Relaxed structures: P-3m1 SnS2(0001) on C2/m As2Te3(001)

8 cells of SnS2(0001) on 3 of As2Te3(001), with [14-50] along [1-30]; the film is strained by +0.0% and −4.9% in the plane and +2.7% along its normal. The learned potential PET-MAD placed the film on the substrate, for up to three pairs of terminations. DFT then relaxed up to 6 Å on each side of the interface, with the rest of the substrate held and the rest of the film rigid, and the same atoms of each slab alone.

The interface (36 As, 64 S, 32 Sn and 54 Te atoms), relaxed in r2SCAN+rVV10:
186
Lattice="-6.0325 -7.3267 0 6.0325 -7.3267 0 0 0 67.2" pbc="T T F"
As -1.996 -7.676 7.379
As 2.025 -7.676 7.379
As 0.014 -0.349 7.379
Te 0.003 -12.551 8.226
Te -2.008 -5.224 8.226
Te 2.014 -5.224 8.226
Te -4.007 -8.746 8.816
Te 0.014 -8.746 8.816
Te 4.036 -8.746 8.816
As -4.025 -6.027 10.195
As -0.003 -6.027 10.195
As 4.018 -6.027 10.195
Te -2.01 -10.848 11.291
Te 2.012 -10.848 11.291
Te 0.001 -3.521 11.291
Te -0.002 -14.357 11.947
Te -2.012 -7.03 11.947
Te 2.009 -7.03 11.947
As 0 -11.829 13.044
As -2.011 -4.503 13.044
As 2.011 -4.503 13.044
Te -4.022 -9.211 14.503
Te 0 -9.211 14.503
Te 4.022 -9.211 14.503
Te -4.022 -5.407 14.975
Te 0 -5.407 14.975
Te 4.022 -5.407 14.975
As -2.011 -10.3 16.001
As 2.011 -10.3 16.001
As 0 -2.974 16.001
As 0 -14.109 17.255
As -2.011 -6.782 17.255
As 2.011 -6.782 17.255
Te 0 -11.675 18.282
Te -2.011 -4.349 18.282
Te 2.011 -4.349 18.282
Te -4.022 -7.872 18.753
Te 0 -7.872 18.753
Te 4.022 -7.872 18.753
As -4.022 -5.253 20.213
As 0 -5.253 20.213
As 4.022 -5.253 20.213
Te -2.011 -10.048 21.298
Te 2.011 -10.048 21.298
Te 0 -2.721 21.298
Te 0 -13.552 21.948
Te -2.011 -6.225 21.948
Te 2.011 -6.225 21.948
As 0 -11.02 23.033
As -2.011 -3.693 23.033
As 2.011 -3.693 23.033
Te -4.022 -8.401 24.493
Te 0 -8.401 24.493
Te 4.022 -8.401 24.493
Te -2.011 -11.924 24.965
Te 2.011 -11.924 24.965
Te 0 -4.597 24.965
As -2.011 -9.491 25.991
As 2.011 -9.491 25.991
As 0 -2.164 25.991
As 0 -13.299 27.245
As -2.011 -5.972 27.245
As 2.011 -5.972 27.245
Te 0 -10.866 28.271
Te -2.011 -3.539 28.271
Te 2.011 -3.539 28.271
Te -4.022 -7.062 28.743
Te 0 -7.062 28.743
Te 4.022 -7.062 28.743
As -2.011 -11.77 30.203
As 2.011 -11.77 30.203
As 0 -4.443 30.203
Te -2.011 -9.26 31.303
Te 2.012 -9.26 31.299
Te 0.001 -1.938 31.32
Te 0 -12.773 31.908
Te -2.038 -5.434 31.928
Te 2.038 -5.434 31.925
As 0.003 -10.274 33.019
As -2.014 -2.962 33.061
As 2.014 -2.962 33.059
Te 0.007 -7.546 34.103
Te -4.069 -7.574 34.379
Te 4.066 -7.571 34.378
Te -1.995 -11.011 35.035
Te 1.999 -11.01 35.039
Te -0.001 -3.831 34.953
As -1.922 -8.512 35.735
As 1.929 -8.512 35.744
As -0.004 -1.389 35.847
S 0.071 -14.322 38.737
S 0.061 -10.672 38.672
S -3.005 -8.855 38.723
S 3.139 -8.861 38.726
S 0.065 -7.004 38.673
S -2.941 -5.173 38.698
S 3.082 -5.2 38.697
S 0.07 -3.34 38.742
Sn 1.063 -12.5 40.201
Sn -1.961 -10.683 40.189
Sn 1.056 -8.845 40.159
Sn -1.962 -7.009 40.183
Sn 4.082 -7.002 40.234
Sn 1.064 -5.185 40.205
Sn -1.949 -3.361 40.244
Sn 1.052 -1.517 40.272
S -0.966 -12.489 41.705
S 2.031 -10.665 41.691
S -0.966 -8.841 41.664
S -3.968 -6.994 41.712
S 2.034 -7.031 41.687
S -0.962 -5.199 41.706
S 2.064 -3.372 41.717
S -0.972 -1.51 41.743
S 0.004 -14.338 44.78
S 0.004 -10.674 44.78
S -3.013 -8.843 44.78
S 3.02 -8.843 44.78
S 0.004 -7.011 44.78
S -3.013 -5.179 44.78
S 3.02 -5.179 44.78
S 0.004 -3.348 44.78
Sn 1 -12.505 46.279
Sn -2.016 -10.673 46.279
Sn 1 -8.842 46.279
Sn -2.016 -7.01 46.279
Sn 4.016 -7.01 46.279
Sn 1 -5.178 46.279
Sn -2.016 -3.347 46.279
Sn 1 -1.515 46.279
S -1.02 -12.506 47.777
S 1.996 -10.674 47.777
S -1.02 -8.842 47.777
S -4.036 -7.011 47.777
S 1.996 -7.011 47.777
S -1.02 -5.179 47.777
S 1.996 -3.347 47.777
S -1.02 -1.516 47.777
S 0.004 -14.338 50.868
S 0.004 -10.674 50.868
S -3.013 -8.843 50.868
S 3.02 -8.843 50.868
S 0.004 -7.011 50.868
S -3.013 -5.179 50.868
S 3.02 -5.179 50.868
S 0.004 -3.348 50.868
Sn 1 -12.505 52.367
Sn -2.016 -10.673 52.367
Sn 1 -8.842 52.367
Sn -2.016 -7.01 52.367
Sn 4.016 -7.01 52.367
Sn 1 -5.178 52.367
Sn -2.016 -3.347 52.367
Sn 1 -1.515 52.367
S -1.02 -12.506 53.865
S 1.996 -10.674 53.865
S -1.02 -8.842 53.865
S -4.036 -7.011 53.865
S 1.996 -7.011 53.865
S -1.02 -5.179 53.865
S 1.996 -3.347 53.865
S -1.02 -1.516 53.865
S -0.085 -14.334 56.912
S -0.085 -10.671 56.912
S -3.101 -8.839 56.912
S 2.931 -8.839 56.912
S -0.085 -7.008 56.912
S -3.101 -5.176 56.912
S 2.931 -5.176 56.912
S -0.085 -3.344 56.912
Sn 0.911 -12.5 58.409
Sn -2.105 -10.669 58.409
Sn 0.911 -8.837 58.409
Sn -2.105 -7.005 58.409
Sn 3.928 -7.005 58.409
Sn 0.911 -5.174 58.409
Sn -2.105 -3.342 58.409
Sn 0.911 -1.51 58.409
S -1.112 -12.501 59.906
S 1.905 -10.669 59.906
S -1.111 -8.838 59.906
S -4.128 -7.006 59.906
S 1.905 -7.006 59.906
S -1.111 -5.174 59.906
S 1.905 -3.343 59.906
S -1.111 -1.511 59.906

The strained slab of P-3m1 SnS2(0001) alone (64 S and 32 Sn atoms), relaxed in r2SCAN+rVV10:
96
Lattice="-6.0325 -7.3267 0 6.0325 -7.3267 0 0 0 34.56" pbc="T T F"
S 0.08 -14.32 6.699
S 0.08 -10.656 6.699
S -2.936 -8.825 6.699
S 3.096 -8.825 6.699
S 0.08 -6.993 6.699
S -2.936 -5.161 6.699
S 3.096 -5.161 6.699
S 0.08 -3.329 6.699
Sn 1.075 -12.487 8.195
Sn -1.941 -10.655 8.195
Sn 1.075 -8.824 8.195
Sn -1.941 -6.992 8.195
Sn 4.092 -6.992 8.195
Sn 1.075 -5.16 8.195
Sn -1.941 -3.329 8.195
Sn 1.075 -1.497 8.195
S -0.948 -12.487 9.692
S 2.068 -10.655 9.692
S -0.948 -8.824 9.692
S -3.964 -6.992 9.692
S 2.068 -6.992 9.692
S -0.948 -5.16 9.692
S 2.068 -3.329 9.692
S -0.948 -1.497 9.692
S -0.031 -14.318 12.736
S -0.031 -10.655 12.736
S -3.048 -8.823 12.736
S 2.985 -8.823 12.736
S -0.031 -6.991 12.736
S -3.048 -5.16 12.736
S 2.985 -5.16 12.736
S -0.031 -3.328 12.736
Sn 0.965 -12.485 14.235
Sn -2.051 -10.654 14.235
Sn 0.965 -8.822 14.235
Sn -2.051 -6.99 14.235
Sn 3.982 -6.99 14.235
Sn 0.965 -5.159 14.235
Sn -2.051 -3.327 14.235
Sn 0.965 -1.495 14.235
S -1.055 -12.486 15.733
S 1.961 -10.654 15.733
S -1.055 -8.822 15.733
S -4.071 -6.991 15.733
S 1.961 -6.991 15.733
S -1.055 -5.159 15.733
S 1.961 -3.327 15.733
S -1.055 -1.496 15.733
S -0.031 -14.318 18.823
S -0.031 -10.655 18.823
S -3.048 -8.823 18.823
S 2.985 -8.823 18.823
S -0.031 -6.991 18.823
S -3.048 -5.16 18.823
S 2.985 -5.16 18.823
S -0.031 -3.328 18.823
Sn 0.965 -12.485 20.323
Sn -2.051 -10.654 20.323
Sn 0.965 -8.822 20.323
Sn -2.051 -6.99 20.323
Sn 3.982 -6.99 20.323
Sn 0.965 -5.159 20.323
Sn -2.051 -3.327 20.323
Sn 0.965 -1.495 20.323
S -1.055 -12.486 21.82
S 1.961 -10.654 21.82
S -1.055 -8.822 21.82
S -4.071 -6.991 21.82
S 1.961 -6.991 21.82
S -1.055 -5.159 21.82
S 1.961 -3.327 21.82
S -1.055 -1.496 21.82
S -0.12 -14.315 24.867
S -0.12 -10.651 24.867
S -3.136 -8.82 24.867
S 2.896 -8.82 24.867
S -0.12 -6.988 24.867
S -3.136 -5.156 24.867
S 2.896 -5.156 24.867
S -0.12 -3.325 24.867
Sn 0.877 -12.481 26.364
Sn -2.14 -10.649 26.364
Sn 0.877 -8.817 26.364
Sn -2.14 -6.986 26.364
Sn 3.893 -6.986 26.364
Sn 0.876 -5.154 26.364
Sn -2.14 -3.322 26.364
Sn 0.876 -1.491 26.364
S -1.146 -12.481 27.861
S 1.87 -10.649 27.861
S -1.146 -8.818 27.861
S -4.163 -6.986 27.861
S 1.87 -6.986 27.861
S -1.146 -5.154 27.861
S 1.87 -3.323 27.861
S -1.146 -1.491 27.861
